Relaxed surfaces of C9Ti18Ga6O6K (P-31m)

Miller indices refer to the conventional cell with roughly a = 5.3 Å, c = 22.2 Å. A slab's termination, or an adsorbate's site, needn't be the most stable one. Unless it was free, the lattice is the bulk crystal's, which may come from another functional.

A (0001) slab (18 C, 12 Ga, 2 K, 12 O and 36 Ti atoms), relaxed in r2SCAN:
80
Lattice="5.2628 0 0 0 9.1154 0 0 0 37.8916" pbc="T T F"
K 5.224 0 8.067
O 1.731 0 9.953
O 4.403 1.524 9.966
O 1.765 3.066 10.013
O 4.405 4.558 10.02
O 1.765 6.05 10.013
O 4.403 7.591 9.966
Ti 3.503 2.984 10.929
Ti 0.864 4.558 10.872
Ti 3.503 6.132 10.929
Ti 3.495 0 11.047
Ti 0.889 1.483 11.025
Ti 0.889 7.633 11.025
C 0.006 0 12.289
C 2.638 1.528 12.276
C 5.26 3.038 12.295
C 2.635 4.558 12.31
C 5.26 6.077 12.295
C 2.638 7.587 12.276
Ti 1.757 0 13.437
Ti 4.385 1.511 13.419
Ti 1.751 3.038 13.391
Ti 4.385 4.558 13.366
Ti 1.751 6.078 13.391
Ti 4.385 7.605 13.419
Ga 3.5 0 15.611
Ga 0.873 1.519 15.604
Ga 3.514 3.04 15.593
Ga 0.883 4.558 15.59
Ga 3.514 6.075 15.593
Ga 0.873 7.596 15.604
Ti 1.753 0 17.794
Ti 4.385 1.52 17.794
Ti 1.755 3.039 17.791
Ti 4.387 4.558 17.792
Ti 1.755 6.077 17.791
Ti 4.385 7.596 17.794
C 5.261 0 18.948
C 2.63 1.519 18.946
C 0.001 3.038 18.945
C 2.633 4.558 18.944
C 0.001 6.077 18.945
C 2.63 7.596 18.946
Ti 3.507 0 20.1
Ti 0.877 1.519 20.101
Ti 3.509 3.038 20.098
Ti 0.879 4.558 20.097
Ti 3.509 6.077 20.098
Ti 0.877 7.596 20.101
Ga 1.749 0 22.301
Ga 4.38 1.518 22.298
Ga 1.758 3.039 22.288
Ga 4.394 4.558 22.281
Ga 1.758 6.077 22.288
Ga 4.38 7.598 22.298
Ti 3.509 0 24.525
Ti 0.881 1.52 24.501
Ti 3.51 3.047 24.473
Ti 0.875 4.558 24.455
Ti 3.51 6.068 24.473
Ti 0.881 7.595 24.501
C 5.259 0 25.581
C 2.634 1.519 25.597
C 5.256 3.029 25.615
C 2.626 4.558 25.602
C 5.256 6.086 25.615
C 2.634 7.596 25.597
Ti 4.399 4.558 26.845
Ti 1.742 3.075 26.867
Ti 1.742 6.04 26.867
Ti 1.768 0 27.019
Ti 4.392 1.574 26.962
Ti 4.392 7.542 26.962
O 3.489 0 27.872
O 0.866 1.492 27.878
O 3.491 3.034 27.926
O 0.9 4.558 27.939
O 3.491 6.082 27.926
O 0.866 7.624 27.878
K 2.67 4.558 29.825

A (2-1-12) slab (36 C, 24 Ga, 4 K, 24 O and 72 Ti atoms), relaxed in r2SCAN:
160
Lattice="9.1154 0 0 0 22.9433 0 0 0 28.1937" pbc="T T F"
Ga 0 17.598 8.06
Ga 3.034 17.599 8.061
Ga 6.081 17.599 8.061
Ti 1.518 15.275 8.226
Ti 4.558 15.287 8.227
Ti 7.597 15.275 8.226
C 0 14.049 8.691
C 3.04 14.053 8.692
C 6.075 14.053 8.692
Ti 1.519 19.604 9.198
Ti 4.558 19.602 9.198
Ti 7.597 19.604 9.198
Ti 1.524 12.644 9.487
Ti 7.591 12.644 9.487
Ti 4.558 12.673 9.489
O 0 11.494 9.881
O 3.059 11.457 9.879
O 6.056 11.457 9.879
C 0 20.594 10.165
C 3.039 20.594 10.165
C 6.077 20.594 10.165
K 4.558 8.992 10.416
Ga 1.518 17.086 10.363
Ga 4.558 17.087 10.363
Ga 7.598 17.086 10.363
O 0 6.47 10.702
O 3.063 6.47 10.665
O 6.053 6.47 10.665
Ti 0 14.825 10.734
Ti 3.037 14.826 10.738
Ti 6.078 14.826 10.738
C 1.52 13.472 11.327
C 4.558 13.477 11.333
C 7.596 13.472 11.327
Ti 1.531 5.619 11.351
Ti 4.558 5.61 11.384
Ti 7.584 5.619 11.351
Ti 1.519 21.434 11.359
Ti 4.558 21.434 11.359
Ti 7.596 21.434 11.359
Ti 0 18.989 11.675
Ti 3.038 18.989 11.674
Ti 6.077 18.989 11.674
C 0 4.005 11.783
C 3.041 4.008 11.798
C 6.075 4.008 11.798
Ti 0 12.037 11.866
Ti 3.033 12.036 11.877
Ti 6.082 12.036 11.877
Ti 1.516 2.824 12.325
Ti 4.558 2.818 12.329
Ti 7.599 2.824 12.325
O 1.507 10.809 12.476
O 4.558 10.807 12.455
O 7.609 10.809 12.476
Ga 0 0.431 12.72
Ga 3.036 0.43 12.721
Ga 6.08 0.43 12.721
K 0 8.502 12.747
C 1.519 19.914 12.797
C 4.558 19.915 12.797
C 7.596 19.914 12.797
Ga 0 16.477 13.004
Ga 3.039 16.478 13.002
Ga 6.076 16.478 13.002
O 1.51 6.135 13.123
O 7.605 6.135 13.123
O 4.558 6.131 13.162
Ti 1.52 14.159 13.282
Ti 4.558 14.158 13.284
Ti 7.595 14.159 13.282
Ti 0 4.903 13.879
Ti 3.03 4.894 13.871
Ti 6.085 4.894 13.871
C 0 12.841 13.883
C 3.041 12.833 13.884
C 6.075 12.833 13.884
Ti 0 20.827 13.913
Ti 3.038 20.827 13.913
Ti 6.077 20.827 13.913
C 1.517 3.471 14.309
C 4.558 3.463 14.31
C 7.598 3.471 14.309
Ti 1.527 11.41 14.322
Ti 4.558 11.401 14.315
Ti 7.588 11.41 14.322
Ti 1.519 18.42 14.28
Ti 4.558 18.42 14.28
Ti 7.596 18.42 14.28
Ti 0 2.146 14.909
Ti 3.037 2.145 14.911
Ti 6.078 2.145 14.911
O 0 10.172 15.032
O 3.047 10.168 15.071
O 6.068 10.168 15.071
Ga 1.519 22.769 15.192
Ga 4.558 22.77 15.19
Ga 7.597 22.769 15.192
K 4.558 7.802 15.447
C 0 19.333 15.397
C 3.039 19.333 15.397
C 6.077 19.333 15.397
Ga 1.522 15.873 15.473
Ga 4.558 15.872 15.474
Ga 7.593 15.873 15.473
O 0 5.496 15.739
O 3.051 5.495 15.718
O 6.065 5.495 15.718
Ti 0 13.486 15.864
Ti 3.042 13.479 15.869
Ti 6.074 13.479 15.869
Ti 1.525 4.268 16.317
Ti 4.558 4.267 16.327
Ti 7.591 4.268 16.317
C 1.517 12.295 16.396
C 4.558 12.299 16.41
C 7.598 12.295 16.396
Ti 1.519 20.258 16.519
Ti 4.558 20.258 16.519
Ti 7.596 20.258 16.519
Ti 0 10.694 16.81
Ti 3.027 10.684 16.843
Ti 6.089 10.684 16.843
Ti 0 17.813 16.835
Ti 3.039 17.813 16.834
Ti 6.077 17.813 16.834
C 0 2.827 16.86
C 3.038 2.831 16.867
C 6.078 2.831 16.867
Ti 1.52 1.478 17.456
Ti 4.558 1.479 17.459
Ti 7.595 1.478 17.456
O 1.495 9.834 17.529
O 4.558 9.833 17.491
O 7.62 9.834 17.529
K 0 7.311 17.777
Ga 0 22.16 17.831
Ga 3.04 22.161 17.831
Ga 6.075 22.161 17.831
C 1.519 18.653 18.029
C 4.558 18.653 18.028
C 7.596 18.653 18.029
O 1.498 4.847 18.315
O 4.558 4.81 18.313
O 7.617 4.847 18.315
Ti 0 3.631 18.705
Ti 3.034 3.66 18.707
Ti 6.082 3.66 18.707
Ti 0 19.645 18.996
Ti 3.039 19.643 18.996
Ti 6.077 19.643 18.996
C 1.517 2.251 19.501
C 4.558 2.255 19.502
C 7.598 2.251 19.501
Ti 0 1.017 19.967
Ti 3.04 1.029 19.967
Ti 6.076 1.029 19.967
Ga 1.524 21.648 20.133
Ga 4.558 21.65 20.133
Ga 7.592 21.648 20.133

A (11-20) slab (36 C, 24 Ga, 4 K, 24 O and 72 Ti atoms), relaxed in r2SCAN:
160
Lattice="9.1154 0 0 0 22.3316 0 0 0 26.9828" pbc="T T F"
Ga 0 19.122 7.991
Ga 3.04 19.121 7.993
Ga 6.076 19.121 7.993
O 3.034 8.691 8.075
O 6.082 8.691 8.075
O 0 8.851 8.179
Ti 1.52 16.889 8.629
Ti 4.558 16.889 8.632
Ti 7.596 16.889 8.629
Ti 1.519 21.318 8.693
Ti 4.558 21.318 8.693
Ti 7.596 21.318 8.693
Ti 1.52 8.097 8.953
Ti 4.558 8.115 8.952
Ti 7.596 8.097 8.953
C 0 15.784 9.339
C 3.039 15.778 9.344
C 6.076 15.778 9.344
C 0 0.15 9.44
C 3.038 0.15 9.44
C 6.077 0.15 9.44
C 0 6.625 9.719
C 3.039 6.626 9.756
C 6.077 6.626 9.756
K 0 11.085 9.961
Ga 1.518 19.093 10.348
Ga 4.558 19.095 10.347
Ga 7.597 19.093 10.348
Ti 1.519 1.214 10.44
Ti 4.558 1.214 10.44
Ti 7.596 1.214 10.44
Ti 1.531 14.6 10.41
Ti 4.558 14.589 10.408
Ti 7.585 14.6 10.41
Ti 1.518 5.591 10.507
Ti 4.558 5.593 10.516
Ti 7.597 5.591 10.507
O 1.52 8.993 10.585
O 4.558 8.994 10.594
O 7.596 8.993 10.585
O 0 13.492 11.004
O 3.046 13.485 11.046
O 6.069 13.485 11.046
Ti 0 16.96 11.18
Ti 3.041 16.963 11.182
Ti 6.075 16.963 11.182
Ti 0 21.22 11.246
Ti 3.038 21.22 11.245
Ti 6.077 21.22 11.245
Ga 0 3.365 11.397
Ga 3.038 3.365 11.396
Ga 6.077 3.365 11.396
Ti 0 7.943 11.585
Ti 3.033 7.95 11.565
Ti 6.082 7.95 11.565
C 1.519 15.76 12.045
C 4.558 15.76 12.045
C 7.597 15.76 12.045
C 1.519 0.02 12.157
C 4.558 0.02 12.157
C 7.596 0.02 12.157
K 4.558 11.213 12.17
C 1.518 6.652 12.31
C 4.558 6.652 12.314
C 7.597 6.652 12.31
Ti 0 14.461 12.881
Ti 3.029 14.469 12.881
Ti 6.087 14.469 12.881
Ti 0 1.136 13.068
Ti 3.038 1.137 13.069
Ti 6.077 1.137 13.069
Ga 0 19.042 13.051
Ga 3.041 19.044 13.051
Ga 6.075 19.044 13.051
Ti 0 5.49 13.179
Ti 3.038 5.491 13.178
Ti 6.078 5.491 13.178
O 3.054 8.935 13.248
O 6.061 8.935 13.248
O 0 8.932 13.26
O 1.504 13.397 13.734
O 4.558 13.4 13.723
O 7.612 13.397 13.734
Ti 1.52 16.841 13.805
Ti 4.558 16.842 13.804
Ti 7.596 16.841 13.805
Ga 1.517 3.288 13.931
Ga 4.558 3.29 13.931
Ga 7.598 3.288 13.931
Ti 1.519 21.195 13.914
Ti 4.558 21.195 13.914
Ti 7.596 21.195 13.914
Ti 1.529 7.862 14.102
Ti 4.558 7.871 14.102
Ti 7.587 7.862 14.102
C 0 15.679 14.668
C 3.039 15.68 14.673
C 6.076 15.68 14.673
K 0 11.118 14.813
C 0 22.312 14.826
C 3.038 22.312 14.826
C 6.077 22.312 14.826
C 0 6.572 14.938
C 3.039 6.572 14.938
C 6.077 6.572 14.938
Ti 1.524 14.381 15.418
Ti 4.558 14.389 15.398
Ti 7.591 14.381 15.418
Ga 1.519 18.967 15.586
Ga 4.558 18.966 15.586
Ga 7.596 18.967 15.586
Ti 1.519 1.112 15.737
Ti 4.558 1.112 15.737
Ti 7.596 1.112 15.737
Ti 1.517 5.369 15.801
Ti 4.558 5.372 15.802
Ti 7.598 5.369 15.801
O 1.512 8.847 15.936
O 7.604 8.847 15.936
O 4.558 8.84 15.979
O 0 13.337 16.388
O 3.038 13.338 16.398
O 6.077 13.338 16.398
Ti 0 16.739 16.466
Ti 3.04 16.74 16.476
Ti 6.076 16.74 16.476
Ti 0 21.118 16.543
Ti 3.038 21.118 16.543
Ti 6.077 21.118 16.543
Ga 0 3.237 16.635
Ga 3.039 3.238 16.635
Ga 6.076 3.238 16.635
Ti 0 7.743 16.574
Ti 3.027 7.732 16.573
Ti 6.089 7.732 16.573
K 4.558 11.247 17.022
C 1.519 15.706 17.226
C 7.597 15.706 17.226
C 4.558 15.706 17.264
C 1.519 22.182 17.542
C 4.558 22.182 17.543
C 7.596 22.182 17.542
C 4.558 6.548 17.644
C 1.519 6.554 17.639
C 7.597 6.554 17.639
Ti 0 14.217 18.031
Ti 3.038 14.235 18.03
Ti 6.078 14.235 18.03
Ti 0 1.013 18.29
Ti 3.038 1.014 18.29
Ti 6.077 1.014 18.29
Ti 0 5.443 18.351
Ti 3.038 5.442 18.354
Ti 6.078 5.442 18.354
O 4.558 13.48 18.804
O 1.524 13.641 18.908
O 7.591 13.641 18.908
Ga 1.518 3.21 18.99
Ga 4.558 3.21 18.991
Ga 7.597 3.21 18.99
